Relaxed structures: amorphous Mo57Ta25Co18

A learned potential made each cell by melting and quenching, and DFT then relaxed it at 0 K.

A cell of the glass, with its volume free (Co18Mo56Ta24), relaxed in r2SCAN:
98
Lattice="11.5209 0 0 0 11.5209 0 0 0 11.5209" pbc="T T T"
Mo 8.846 0.574 0.333
Mo 0.687 6.209 0.28
Mo 10.894 1.988 0.454
Ta 1.372 3.589 0.618
Co 5.52 6.284 0.634
Mo 2.144 10.12 0.551
Co 6.621 1.543 1.02
Mo 3.289 5.435 0.965
Mo 10.195 4.72 1.13
Mo 7.814 5.665 1.059
Mo 4.292 8.478 1.128
Mo 4.006 2.421 1.289
Mo 7.377 8.292 1.49
Mo 11.363 10.606 1.663
Ta 4.378 11.29 1.651
Ta 10.126 7.755 1.972
Mo 1.523 7.97 2
Mo 1.588 1.124 2.156
Co 6.907 10.898 2.173
Ta 8.288 2.887 2.313
Co 9.102 10.402 2.55
Ta 5.71 4.482 2.568
Co 10.128 0.973 2.808
Mo 11.238 3.236 3.031
Ta 2.748 3.803 3.144
Mo 0.596 5.7 3.079
Mo 3.661 6.618 3.207
Mo 5.53 8.944 3.236
Mo 5.663 1.881 3.402
Ta 8.878 5.523 3.484
Ta 2.519 10.101 3.537
Co 11.154 9.535 3.846
Mo 7.67 0.747 4.234
Mo 6.277 6.475 4.191
Ta 8.206 8.751 4.187
Mo 3.32 1.164 4.254
Ta 0.519 0.733 4.57
Co 1.578 7.981 4.557
Mo 5.407 10.868 4.748
Mo 10.741 7.36 4.769
Mo 9.573 2.577 4.905
Mo 4.495 4.024 5.116
Mo 1.202 3.297 5.215
Mo 7.173 3.653 5.163
Mo 4.035 8.236 5.16
Ta 9.709 11.187 5.354
Mo 10.46 4.935 5.53
Ta 2.089 5.741 5.559
Ta 7.978 6.335 6.132
Ta 0.739 9.796 6.166
Mo 6.343 8.651 6.318
Ta 5.346 1.489 6.357
Co 7.493 10.807 6.413
Mo 4.916 6.027 6.575
Mo 9.448 8.87 6.625
Mo 2.137 1.366 6.765
Co 2.497 8.278 6.813
Co 10.991 2.361 6.852
Ta 3.615 10.585 6.882
Co 0.31 7.265 6.992
Mo 8.192 1.586 7.062
Ta 3.213 3.826 7.658
Ta 8.883 3.989 7.738
Mo 11.154 0.147 7.757
Ta 0.355 4.58 7.807
Ta 6.041 3.772 7.951
Mo 2.476 6.487 8.225
Mo 9.648 6.528 8.226
Co 6.718 6.487 8.28
Mo 4.702 8.238 8.318
Ta 5.988 10.893 8.43
Mo 7.787 8.616 8.69
Mo 3.96 1.382 8.795
Mo 10.674 8.981 8.827
Co 1.932 11.491 8.782
Mo 1.823 9.216 8.979
Ta 8.773 11.136 9.006
Mo 1.123 2.43 9.342
Mo 9.956 2.047 9.397
Co 0.38 6.791 9.433
Mo 7.134 1.805 9.634
Ta 4.661 5.632 9.655
Co 1.962 4.917 9.961
Mo 7.723 5.125 10.002
Mo 10.733 4.498 10.192
Mo 4.028 10.286 10.165
Co 3.637 3.306 10.32
Mo 11.333 11.269 10.479
Mo 6.174 8.107 10.622
Mo 2.938 7.512 10.71
Mo 9.53 7.061 10.829
Co 4.982 1.101 10.899
Mo 2.34 1.006 11.108
Mo 0.189 8.634 11.194
Mo 6.586 10.618 11.154
Co 8.531 3.134 11.328
Ta 5.913 3.684 11.321
Mo 9.094 9.564 11.37

A cell of the glass, with its volume free (Co18Mo58Ta26), relaxed in r2SCAN:
102
Lattice="11.6953 0 0 0 11.6953 0 0 0 11.6953" pbc="T T T"
Mo 4.707 7.191 0.075
Mo 0.321 6.782 0.15
Co 6.303 11.03 0.291
Ta 7.689 3.645 0.696
Co 5.158 4.745 0.678
Mo 2.723 5.724 0.675
Ta 2.016 8.939 0.699
Ta 3.533 2.802 0.844
Mo 8.629 0.945 0.865
Co 5.949 1.739 1.119
Co 0.689 4.524 1.313
Mo 7.28 6.462 1.297
Co 11.025 8.915 1.262
Mo 11.284 1.442 1.697
Ta 3.796 11.356 1.712
Mo 8.424 8.831 1.944
Mo 9.978 3.558 2.013
Mo 9.958 6.223 1.994
Ta 5.611 8.908 2.128
Mo 0.87 10.971 2.276
Co 2.014 1.804 2.503
Co 3.251 7.577 2.484
Ta 6.75 11.462 2.627
Mo 5.134 6.127 2.709
Ta 9.775 11.035 2.74
Co 5.675 3.674 2.763
Mo 0.982 6.525 3.009
Mo 7.687 2.115 3.219
Ta 3.019 4.47 3.245
Mo 0.402 3.577 3.525
Mo 7.853 4.618 3.453
Ta 4.5 1.8 3.647
Ta 10.484 8.308 3.686
Mo 1.748 9.018 3.737
Mo 7.769 7.066 3.963
Mo 2.193 0.005 4.337
Ta 4.551 10.475 4.283
Mo 11.569 1.185 4.394
Mo 10.427 5.552 4.465
Ta 7.675 9.59 4.639
Mo 5.073 8 4.76
Co 6.318 0.337 5.029
Co 2.21 2.475 5.005
Mo 9.664 3.039 5.041
Mo 5.624 5.527 5.145
Mo 2.801 6.757 5.1
Mo 11.1 10.416 5.138
Ta 8.723 0.529 5.236
Co 1.188 4.975 5.332
Ta 6.486 2.894 5.61
Mo 0.336 7.427 5.904
Mo 8.268 5.23 6.046
Mo 4.126 0.957 6.156
Ta 3.747 4.024 6.34
Mo 9.601 7.771 6.335
Ta 2.61 9.618 6.35
Mo 0.237 2.996 6.551
Mo 1.336 0.36 6.754
Mo 6.995 7.55 6.812
Co 10.742 5.214 6.868
Ta 5.615 9.909 6.871
Co 8.539 10.202 7.032
Mo 4.143 6.984 7.248
Mo 10.395 0.912 7.27
Mo 6.962 0.59 7.476
Co 2.413 2.378 7.602
Ta 8.547 2.829 7.695
Ta 11.21 9.735 7.712
Mo 6.21 4.911 7.831
Ta 1.706 5.277 7.837
Co 1.599 8.023 7.897
Mo 5.235 2.402 8.235
Co 3.849 9.216 8.541
Ta 3.607 0.076 8.553
Mo 8.761 5.767 8.593
Mo 11.173 3.681 8.935
Ta 11.222 6.779 8.901
Ta 8.684 8.481 9.002
Mo 0.532 0.984 9.12
Mo 5.629 7.616 9.159
Mo 9.464 11.306 9.272
Mo 6.451 10.358 9.415
Mo 1.654 10.276 9.459
Mo 4.126 5.212 9.699
Mo 2.82 2.886 9.787
Co 8.214 3.737 9.913
Ta 2.499 7.426 9.993
Ta 7.322 1.18 10.189
Co 1.252 5.032 10.317
Mo 11.392 9.018 10.346
Mo 5.687 3.401 10.468
Mo 7.006 5.87 10.558
Mo 9.867 2.063 10.651
Mo 4.692 0.857 10.851
Mo 4.195 9.777 10.938
Mo 10.224 4.862 11.137
Mo 9.399 7.352 11.337
Mo 6.836 8.624 11.292
Mo 2.199 0.388 11.39
Ta 0.684 2.706 11.404
Mo 8.908 10.191 11.491
Mo 11.308 11.281 11.557

A cell of the glass, with its volume free (Co18Mo56Ta24), relaxed in r2SCAN:
98
Lattice="11.5187 0 0 0 11.5187 0 0 0 11.5187" pbc="T T T"
Mo 1.089 0.997 0.04
Co 8.087 0.659 0.415
Co 4.858 3.535 0.712
Mo 4.42 5.995 0.687
Mo 3.535 8.477 0.942
Mo 6.275 9.963 0.895
Mo 11.151 5.049 1.144
Mo 0.56 9.86 1.063
Ta 3.135 11.035 1.124
Mo 5.488 0.85 1.16
Mo 7 5.062 1.478
Mo 8.917 9.781 1.471
Mo 8.992 3.154 1.673
Mo 10.212 0.717 1.82
Mo 3.111 2.144 1.806
Mo 9.23 6.956 2.046
Co 6.735 2.671 2.1
Mo 0.368 2.786 2.162
Mo 2.369 4.712 2.162
Mo 0.721 7.207 2.236
Mo 6.167 7.351 2.158
Co 7.34 0.032 2.778
Ta 1.124 0.421 3.158
Mo 4.756 4.503 3.166
Mo 3.212 7.003 3.154
Mo 10.879 9.241 3.186
Mo 2.206 9.442 3.323
Ta 4.923 9.559 3.344
Co 3.587 0.314 3.667
Mo 9.72 4.274 3.762
Ta 7.777 9.074 3.845
Ta 5.427 1.817 3.911
Co 7.878 6.244 3.939
Co 8.314 1.826 3.957
Mo 9.692 11.285 4.1
Mo 0.689 5.017 4.192
Mo 7.238 4.056 4.409
Mo 10.212 6.872 4.416
Ta 2.522 2.772 4.518
Ta 5.594 6.707 4.736
Mo 11.015 2.146 4.9
Mo 1.144 7.994 5.087
Co 5.677 11.151 5.072
Co 0.45 10.607 5.186
Mo 2.758 5.569 5.509
Co 3.741 8.076 5.49
Mo 5.02 3.888 5.725
Ta 3.247 10.45 5.769
Mo 7.912 11.32 5.921
Ta 10.042 9.128 5.979
Co 6.464 1.735 6.128
Mo 6.043 8.968 6.137
Co 4.087 1.242 6.189
Mo 8.141 7.339 6.224
Mo 8.612 2.557 6.349
Mo 1.277 1.145 6.519
Mo 9.709 4.867 6.524
Ta 0.718 4.009 6.711
Mo 10.249 0.059 6.96
Mo 11.318 6.849 7.028
Mo 7.13 5.233 7.091
Co 2.293 7.546 7.272
Mo 1.046 9.742 7.436
Ta 3.297 3.158 7.504
Ta 4.623 6.045 7.499
Co 8.129 9.692 7.724
Ta 5.774 11.277 7.815
Mo 10.584 2.38 7.987
Mo 3.964 9.061 7.999
Ta 6.022 2.91 8.307
Ta 2.825 0.153 8.485
Mo 2.036 5.5 8.483
Mo 6.404 8.143 8.712
Ta 8.993 7.009 8.829
Mo 10.38 9.532 8.829
Mo 8.591 3.886 8.898
Co 0.24 0.248 9.046
Mo 8.562 0.798 9.087
Mo 1.426 2.57 9.239
Co 0.643 7.533 9.216
Ta 11.203 5.042 9.622
Mo 3.635 7.295 9.78
Ta 6.504 5.568 9.942
Ta 3.991 4.371 9.998
Co 6.334 0.492 10.194
Ta 1.593 9.618 10.212
Mo 7.905 9.916 10.176
Mo 4.544 10.268 10.345
Ta 3.999 1.617 10.465
Ta 10.332 2.447 10.854
Ta 7.033 2.834 10.988
Mo 10.329 10.943 10.951
Co 5.555 7.954 11.082
Mo 8.998 5.155 11.218
Ta 10.681 7.76 11.21
Mo 1.77 3.769 11.375
Mo 1.769 6.68 11.455
Mo 7.805 7.611 11.492

A cell of the glass, with its volume free (Co18Mo58Ta26), relaxed in r2SCAN:
102
Lattice="11.6856 0 0 0 11.6856 0 0 0 11.6856" pbc="T T T"
Ta 8.241 2.358 0.05
Mo 9.255 7.684 0.083
Mo 11.452 3.121 0.2
Co 4.228 6.611 0.171
Ta 5.571 8.846 0.46
Mo 4.128 11.297 0.502
Ta 2.915 2.237 0.633
Mo 0.2 9.027 0.552
Ta 2.763 8.59 0.767
Ta 11.642 6.289 0.94
Mo 9.589 10.242 1.006
Co 6.687 6.421 1.117
Mo 10.097 0.978 1.46
Mo 6.786 11.315 1.593
Mo 5.541 2.097 1.829
Mo 4.412 4.605 1.911
Co 2.184 10.714 1.883
Co 1.249 4.043 2.074
Mo 7.312 4.055 2.06
Mo 10.25 3.583 2.278
Mo 8.978 6.086 2.397
Mo 0.957 1.493 2.563
Mo 7.536 8.513 2.573
Mo 2.443 6.08 2.664
Mo 4.73 7.364 2.666
Mo 11.643 10.807 2.92
Ta 10.291 8.403 3.016
Mo 4.621 9.794 2.975
Mo 8.145 1.776 3.123
Mo 1.447 8.308 3.071
Ta 3.709 0.683 3.227
Mo 8.994 10.941 3.398
Mo 11.389 5.878 3.63
Mo 2.915 3.21 3.733
Mo 6.649 5.822 3.696
Co 10.475 1.43 4.078
Mo 6.226 0.578 4.341
Mo 5.706 3.099 4.281
Co 6.918 10.067 4.394
Mo 0.204 3.531 4.535
Mo 2.071 10.608 4.483
Ta 8.89 4.013 4.611
Mo 4.326 5.399 4.655
Mo 8.839 6.708 5.054
Ta 6.117 7.952 5.22
Ta 3.137 8.097 5.238
Co 8.49 0.322 5.464
Ta 1.143 1.22 5.535
Ta 1.789 5.689 5.649
Ta 0.111 8.248 5.604
Mo 4.447 10.36 5.587
Mo 10.971 10.963 5.654
Ta 8.846 9.203 5.773
Co 10.943 5.534 5.921
Mo 4.225 1.196 5.955
Co 2.467 3.391 6.105
Co 6.786 4.965 6.096
Mo 10.054 1.924 6.501
Ta 7.229 2.353 6.5
Mo 4.422 6.272 6.923
Ta 6.78 10.986 7.007
Ta 4.729 3.689 7.114
Mo 9.157 4.667 7.28
Co 9.672 7.329 7.261
Ta 1.923 10.468 7.257
Mo 0.264 3.467 7.441
Mo 7.148 6.807 7.649
Co 9.321 11.044 7.556
Mo 2.281 7.788 7.899
Mo 5.231 8.645 7.949
Co 4.256 10.959 7.945
Mo 2.607 1.725 7.956
Mo 0.152 6.42 7.976
Mo 11.128 9.3 8.004
Ta 11.555 0.594 8.376
Mo 5.468 1.34 8.413
Mo 2.292 4.764 8.441
Ta 8.284 9.033 8.873
Ta 8.252 1.034 8.975
Ta 6.988 3.954 9.202
Mo 9.909 3.142 9.338
Mo 9.221 6.149 9.327
Ta 4.453 6.062 9.461
Mo 3.994 3.186 9.808
Co 1.196 9.738 9.875
Ta 6.076 10.675 9.936
Mo 3.111 0.295 10
Mo 1.224 2.455 9.97
Mo 11.563 5.002 10.04
Mo 3.776 9.009 9.962
Co 11.056 7.807 10.088
Mo 10.268 10.322 10.186
Mo 1.724 7.079 10.318
Mo 6.788 6.951 10.369
Co 10.383 1.099 10.598
Mo 5.717 1.515 10.984
Co 8.172 0.021 11.171
Co 7.698 9.421 11.44
Mo 5.727 4.322 11.45
Mo 2.39 4.784 11.468
Ta 8.854 4.983 11.567
Ta 0.761 0.026 11.662

A cell of the glass, with its volume free (Co18Mo56Ta24), relaxed in r2SCAN:
98
Lattice="11.5332 0 0 0 11.5332 0 0 0 11.5332" pbc="T T T"
Mo 4.372 3.237 0.324
Co 8.371 6.93 0.274
Co 1.386 11.455 0.289
Mo 11.436 2.048 0.482
Co 8.679 0.608 0.682
Mo 1.351 6.88 0.672
Co 0.19 9.356 0.683
Mo 4.009 0.589 0.898
Mo 2.62 9.437 1.041
Mo 9.255 3.129 1.554
Mo 9.273 9.575 1.618
Mo 4.216 7.456 1.659
Mo 10.562 7.096 1.825
Mo 6.963 8.312 1.77
Mo 6.758 11.17 1.765
Co 11.027 11.485 1.821
Ta 6.366 2.342 1.976
Ta 5.951 5.339 2.01
Ta 2.149 2.171 2.067
Ta 3.032 4.895 2.108
Ta 0.118 4.498 2.289
Mo 8.596 5.708 2.548
Mo 4.766 9.714 2.864
Mo 2.123 11.125 3.032
Mo 8.805 1.09 3.147
Ta 0.235 9.07 3.064
Mo 1.641 6.715 3.425
Mo 11.431 1.755 3.553
Mo 4.246 2.971 3.617
Co 7.911 3.484 3.618
Mo 4.475 0.494 3.757
Co 8.856 8.062 3.79
Co 9.808 10.518 3.753
Mo 6.247 7.363 3.993
Mo 7.434 10.187 4.111
Co 3.992 5.623 4.315
Mo 10.163 3.829 4.391
Mo 3.515 8.128 4.509
Mo 1.643 4.011 4.585
Mo 10.89 6.444 4.625
Ta 6.111 4.355 4.777
Mo 0.315 11.187 4.99
Ta 6.545 1.309 5.09
Mo 2.434 1.547 5.306
Co 3.012 10.495 5.372
Mo 1.167 8.728 5.483
Co 9.408 0.55 5.591
Ta 8.291 5.785 5.595
Mo 10.061 9.124 5.71
Mo 5.303 9.683 5.686
Mo 8.567 2.957 6.12
Ta 2.337 6.181 6.337
Mo 7.592 8.439 6.27
Ta 5.394 6.782 6.399
Ta 0.155 1.959 6.5
Ta 4.236 3.506 6.802
Ta 10.97 4.891 6.914
Mo 7.708 10.968 6.928
Co 9.565 7.039 7.007
Co 1.715 3.887 7.075
Ta 4.516 0.318 7.159
Co 6.561 4.667 7.247
Mo 1.79 10.946 7.368
Mo 0.252 7.903 7.639
Mo 3.169 8.653 7.626
Mo 10.737 10.767 7.634
Ta 6.727 2.133 7.894
Co 2.424 1.738 8.094
Mo 9.648 1.683 8.096
Ta 5.783 9.061 8.528
Mo 9.186 9.001 8.581
Mo 4.354 6.406 8.653
Ta 7.581 6.711 8.741
Mo 8.646 4.254 8.871
Co 10.26 6.144 9.031
Mo 2.967 3.942 9.245
Mo 0.233 3.505 9.264
Ta 1.355 6.255 9.332
Mo 8.185 0.039 9.403
Ta 0.509 0.817 9.392
Mo 5.713 4.302 9.447
Mo 4.498 1.824 9.548
Co 5.881 11.387 9.45
Mo 3.115 10.991 9.763
Mo 1.063 9.37 9.856
Mo 3.346 8.194 10.403
Mo 9.443 2.452 10.51
Mo 10.404 7.925 10.683
Co 2.312 1.89 10.759
Ta 7.767 9.296 10.838
Mo 6.887 2.056 10.873
Mo 5.971 7.129 10.938
Ta 10.317 10.842 10.876
Mo 3.821 5.722 11.147
Mo 7.423 4.624 11.337
Ta 10.36 5.087 11.34
Mo 1.554 4.214 11.467
Ta 5.148 9.899 11.457

A cell of the glass, with its volume free (Co18Mo58Ta26), relaxed in r2SCAN:
102
Lattice="11.696 0 0 0 11.696 0 0 0 11.696" pbc="T T T"
Mo 6.143 10.918 0.12
Mo 8.174 9.138 0.356
Mo 0.979 0.953 0.49
Co 0.851 3.58 0.457
Mo 4.021 6.116 0.557
Mo 6.421 2.056 0.812
Mo 11.006 8.719 0.815
Co 10.43 11.346 0.907
Mo 9.988 2.294 1.272
Ta 3.994 9.505 1.34
Mo 1.722 7.825 1.496
Ta 3.227 2.527 1.592
Mo 8.466 4.681 1.697
Co 6.522 6.824 1.822
Co 2.734 11.653 1.801
Mo 7.889 0.128 1.855
Mo 5.375 4.541 1.993
Mo 11.068 5.216 2.065
Mo 6.616 9.301 2.335
Ta 8.933 7.22 2.407
Ta 2.251 5.335 2.514
Ta 0.504 10.708 2.6
Ta 5.219 0.274 2.72
Mo 0.477 2.693 2.772
Co 7.515 2.697 2.818
Ta 9.48 9.824 2.993
Mo 4.461 7.244 3.079
Co 2.497 9.567 3.445
Ta 9.834 0.897 3.507
Mo 11.66 7.805 3.49
Mo 4.953 2.754 3.783
Co 2.5 3.294 3.852
Ta 2.593 0.544 4.136
Mo 9.824 3.532 4.065
Co 4.81 9.818 4.076
Ta 7.075 4.987 4.177
Mo 0.707 5.103 4.638
Mo 9.705 5.94 4.601
Ta 7.089 7.858 4.649
Ta 7.351 10.787 4.628
Ta 2.268 7.427 4.729
Co 0.106 0.432 4.785
Mo 7.526 1.768 4.918
Ta 4.041 5.232 4.945
Mo 9.858 8.483 5.321
Ta 0.615 9.914 5.529
Mo 0.584 2.571 5.576
Mo 4.926 0.578 5.696
Co 4.681 7.648 5.712
Mo 9.666 11.145 5.93
Mo 3.148 2.867 6.09
Mo 3.265 9.771 6.079
Co 9.892 1.922 6.193
Mo 5.706 3.275 6.283
Mo 8.11 3.856 6.495
Mo 5.806 9.805 6.497
Co 8.309 6.484 6.589
Mo 0.452 7.309 6.65
Ta 10.691 4.6 6.736
Mo 2.345 0.442 6.849
Mo 6.027 6.082 6.941
Co 1.667 4.917 6.98
Mo 7.155 0.712 7.248
Ta 8.219 9.268 7.249
Mo 11.655 0.41 7.628
Mo 2.964 6.921 7.683
Co 4.027 4.582 7.778
Co 10.985 9.529 7.79
Mo 10.054 7.14 8.058
Mo 1.072 2.79 8.223
Ta 1.923 9.622 8.371
Mo 4.541 11.217 8.416
Mo 4.804 8.529 8.465
Ta 4.144 2.105 8.551
Mo 9.279 11.635 8.618
Ta 9.389 2.63 8.654
Mo 6.491 3.589 8.785
Mo 8.454 5.182 8.967
Mo 11.446 4.969 9.245
Mo 7.511 7.554 9.339
Mo 6.87 10.19 9.406
Ta 5.165 6.022 9.533
Mo 2.077 0.448 9.564
Ta 2.478 4.911 9.746
Mo 6.539 1.173 9.752
Ta 0.42 7.84 9.843
Mo 9.479 9.166 9.883
Ta 11.444 10.808 10.219
Mo 11.216 1.871 10.36
Co 4.077 10.04 10.418
Mo 3.063 7.766 10.521
Co 2.404 2.619 10.679
Co 7.938 3.053 10.9
Mo 8.661 0.406 11.046
Ta 4.851 3.539 11.016
Mo 10.101 4.169 11.238
Ta 9.672 6.728 11.171
Mo 5.724 8.158 11.31
Mo 4.035 0.648 11.376
Mo 7.046 5.438 11.41
Mo 0.784 5.954 11.648
Mo 1.822 10.055 11.557
